Relaxed structures: Cmcm ZrSi(001) on I4/mmm Pt2Si(101)

6 cells of ZrSi(001) on 8 of Pt2Si(101), with [110] along [1-2-1]; the film is strained by +1.4% and −1.1% in the plane and −0.1% along its normal. The learned potential PET-MAD placed the film on the substrate, for up to three pairs of terminations. DFT then relaxed up to 6 Å on each side of the interface, with the rest of the substrate held and the rest of the film rigid, and the same atoms of each slab alone.

The interface (64 Pt, 74 Si and 42 Zr atoms), relaxed in r2SCAN+rVV10:
180
Lattice="7.8758 7.1388 0 -7.8758 7.1388 0 0 0 38.4" pbc="T T F"
Pt -3.941 5.156 7.066
Pt -0.003 5.156 7.066
Pt 3.935 5.156 7.066
Pt -5.91 8.725 7.066
Pt -1.972 8.725 7.066
Pt 1.966 8.725 7.066
Pt 5.904 8.725 7.066
Pt -0.003 12.294 7.066
Si -0.002 0.376 7.545
Si -1.97 3.946 7.545
Si 1.968 3.946 7.545
Si -3.939 7.515 7.545
Si -0.002 7.515 7.545
Si 3.936 7.515 7.545
Si -1.97 11.084 7.545
Si 1.968 11.084 7.545
Pt -0.002 2.788 8.505
Pt -5.909 6.358 8.505
Pt -1.971 6.358 8.505
Pt 1.967 6.358 8.505
Pt 5.905 6.358 8.505
Pt -3.94 9.927 8.505
Pt -0.002 9.927 8.505
Pt 3.936 9.927 8.505
Pt -0.001 0.417 10.081
Pt -1.97 3.987 10.081
Pt 1.968 3.987 10.081
Pt -3.939 7.556 10.081
Pt -0.001 7.556 10.081
Pt 3.937 7.556 10.081
Pt -1.97 11.126 10.081
Pt 1.968 11.126 10.081
Si -0.001 2.768 10.914
Si -5.907 6.337 10.914
Si -1.969 6.337 10.914
Si 1.968 6.337 10.914
Si 5.906 6.337 10.914
Si -3.939 9.907 10.914
Si -0.001 9.907 10.914
Si 3.937 9.907 10.914
Pt -3.938 5.122 11.719
Pt 0 5.122 11.719
Pt 3.938 5.122 11.719
Pt -5.907 8.691 11.719
Pt -1.969 8.691 11.719
Pt 1.969 8.691 11.719
Pt 5.907 8.691 11.719
Pt 0 12.261 11.719
Pt 0 2.639 13.361
Pt -5.907 6.208 13.361
Pt -1.969 6.208 13.361
Pt 1.969 6.208 13.361
Pt 5.907 6.208 13.361
Pt -3.938 9.778 13.361
Pt 0 9.778 13.361
Pt 3.938 9.778 13.361
Si 5.903 8.566 14.133
Si -3.952 5.028 14.181
Si 0.006 4.987 14.153
Si 3.939 5.021 14.222
Si -5.889 8.548 14.155
Si -1.959 8.575 14.214
Si 1.98 8.57 14.21
Si 0.014 12.122 14.187
Pt -0.012 0.196 14.93
Pt -2.001 3.819 14.957
Pt 1.995 3.777 14.964
Pt 0.038 7.347 14.964
Pt -3.894 7.377 15.036
Pt 3.931 7.361 15.007
Pt -1.991 10.94 14.994
Pt 1.989 10.894 14.995
Pt -5.944 8.485 16.547
Pt 5.93 8.554 16.52
Pt 0.01 4.891 16.562
Pt -4.006 4.974 16.634
Pt 0.045 11.939 16.608
Pt 2.071 8.528 16.741
Pt -1.745 8.606 16.67
Pt 3.855 5.149 16.779
Si 2.002 3.701 17.384
Si -2.086 3.781 17.404
Si 0.207 7.199 17.371
Si 7.718 7.241 17.36
Si -2.032 11.023 17.435
Si -3.922 7.322 17.537
Si 4.04 7.434 17.55
Si 2.008 10.789 17.566
Pt -3.888 9.695 17.962
Pt 0.019 2.522 18.129
Pt -6.02 6.175 18.134
Pt -1.883 6.163 18.105
Pt 0.269 9.248 18.79
Pt 1.468 5.548 18.901
Pt -1.093 12.716 18.966
Pt 5.307 9.214 19.089
Si 1.447 3.315 20.012
Zr 4.019 4.563 19.995
Si -0.028 7.074 19.992
Zr 2.669 8.116 19.995
Si -3.955 3.611 20.129
Si 5.312 7.043 20.094
Zr -2.588 8.139 20.083
Si -1.219 10.597 20.107
Zr 0.106 0.805 20.23
Zr -1.273 4.427 20.167
Si -5.093 7.007 20.16
Zr 1.391 11.59 20.262
Zr 1.382 5.501 21.939
Si 3.94 6.522 21.944
Si -2.646 10.108 21.95
Si 0.03 2.933 21.998
Si -1.329 6.506 21.96
Zr -5.158 9.067 21.997
Zr 0.089 9.055 21.964
Si 2.683 10.019 22.03
Zr -1.21 12.643 22.032
Zr -3.83 5.466 22.074
Si -6.502 6.479 22.066
Zr 5.344 9.054 22.059
Zr 0.067 0.914 23.894
Si -3.783 3.461 23.918
Si 1.463 3.491 23.869
Zr -1.242 4.486 23.887
Zr 4.001 4.501 23.863
Si 0.138 7.037 23.853
Si 5.387 7.035 23.886
Si -5.085 7.058 23.905
Zr 2.683 8.037 23.887
Zr -2.548 8.072 23.869
Si -1.168 10.606 23.869
Zr 1.384 11.605 23.902
Si 0.02 2.933 25.754
Zr -3.833 5.487 25.753
Zr 1.418 5.487 25.753
Si -6.543 6.503 25.754
Si -1.292 6.503 25.754
Si 3.958 6.503 25.754
Zr -5.145 9.057 25.753
Zr 0.105 9.057 25.753
Zr 5.356 9.057 25.753
Si -2.605 10.072 25.754
Si 2.646 10.072 25.754
Zr -1.207 12.626 25.753
Zr 0.063 0.912 27.606
Si -3.783 3.475 27.61
Si 1.467 3.475 27.61
Zr -1.25 4.481 27.606
Zr 4.001 4.481 27.606
Si -5.096 7.045 27.61
Si 0.155 7.045 27.61
Si 5.405 7.045 27.61
Zr -2.562 8.051 27.606
Zr 2.688 8.051 27.606
Si -1.158 10.614 27.61
Zr 1.376 11.62 27.606
Si 0.025 2.932 29.467
Zr -3.836 5.492 29.503
Zr 1.415 5.492 29.503
Si -6.538 6.502 29.467
Si -1.287 6.502 29.467
Si 3.963 6.502 29.467
Zr -5.149 9.062 29.503
Zr 0.102 9.062 29.503
Zr 5.353 9.062 29.503
Si -2.6 10.071 29.467
Si 2.651 10.071 29.467
Zr -1.211 12.631 29.503
Zr 0.064 0.916 31.217
Zr -1.249 4.485 31.217
Zr 4.002 4.485 31.217
Zr -2.561 8.054 31.217
Zr 2.689 8.054 31.217
Zr 1.377 11.624 31.217
Si 1.325 3.422 31.41
Si -5.238 6.992 31.41
Si 0.012 6.992 31.41
Si 5.263 6.992 31.41
Si -1.3 10.561 31.41
Si 3.95 10.561 31.41

The strained slab of Cmcm ZrSi(001) alone (42 Si and 42 Zr atoms), relaxed in r2SCAN+rVV10:
84
Lattice="7.8758 7.1388 0 -7.8758 7.1388 0 0 0 25.6" pbc="T T F"
Si 1.414 3.419 7.108
Si -5.149 6.988 7.108
Si 0.101 6.988 7.108
Si 5.352 6.989 7.108
Si -1.211 10.558 7.108
Si 4.039 10.558 7.108
Zr 0.146 0.908 7.323
Zr -1.167 4.478 7.323
Zr 4.084 4.478 7.323
Zr -2.479 8.047 7.323
Zr 2.771 8.047 7.323
Zr 1.458 11.617 7.323
Zr -3.774 5.479 9.03
Zr 1.477 5.479 9.03
Zr -5.087 9.048 9.03
Zr 0.164 9.048 9.03
Zr 5.415 9.048 9.03
Zr -1.149 12.618 9.03
Si 0.087 2.918 9.064
Si -6.477 6.487 9.065
Si -1.226 6.487 9.064
Si 4.024 6.487 9.065
Si -2.539 10.057 9.064
Si 2.712 10.057 9.064
Zr 0.145 0.909 10.935
Si -3.714 3.466 10.928
Si 1.536 3.466 10.928
Zr -1.168 4.479 10.935
Zr 4.083 4.479 10.935
Si -5.027 7.036 10.928
Si 0.224 7.036 10.928
Si 5.474 7.036 10.928
Zr -2.48 8.048 10.935
Zr 2.77 8.048 10.935
Si -1.089 10.605 10.928
Zr 1.458 11.617 10.935
Si 0.089 2.925 12.802
Zr -3.764 5.479 12.801
Zr 1.487 5.479 12.801
Si -6.474 6.494 12.802
Si -1.223 6.494 12.802
Si 4.027 6.494 12.802
Zr -5.077 9.048 12.801
Zr 0.174 9.048 12.801
Zr 5.425 9.048 12.801
Si -2.536 10.063 12.802
Si 2.715 10.063 12.802
Zr -1.139 12.618 12.801
Zr 0.132 0.903 14.654
Si -3.715 3.467 14.658
Si 1.536 3.467 14.658
Zr -1.181 4.473 14.654
Zr 4.07 4.473 14.654
Si -5.027 7.036 14.658
Si 0.223 7.036 14.658
Si 5.474 7.036 14.658
Zr -2.493 8.042 14.654
Zr 2.757 8.042 14.654
Si -1.089 10.605 14.658
Zr 1.445 11.612 14.654
Si 0.094 2.924 16.515
Si -6.469 6.493 16.515
Si -1.219 6.493 16.515
Si 4.032 6.493 16.515
Si -2.531 10.063 16.515
Si 2.719 10.063 16.515
Zr -3.767 5.484 16.551
Zr 1.484 5.484 16.551
Zr -5.08 9.053 16.551
Zr 0.171 9.053 16.551
Zr 5.421 9.053 16.551
Zr -1.142 12.623 16.551
Zr 0.133 0.907 18.265
Zr -1.18 4.476 18.265
Zr 4.071 4.476 18.265
Zr -2.493 8.046 18.265
Zr 2.758 8.046 18.265
Zr 1.445 11.615 18.265
Si 1.394 3.414 18.458
Si -5.169 6.983 18.458
Si 0.081 6.983 18.458
Si 5.332 6.983 18.458
Si -1.232 10.552 18.458
Si 4.019 10.552 18.458
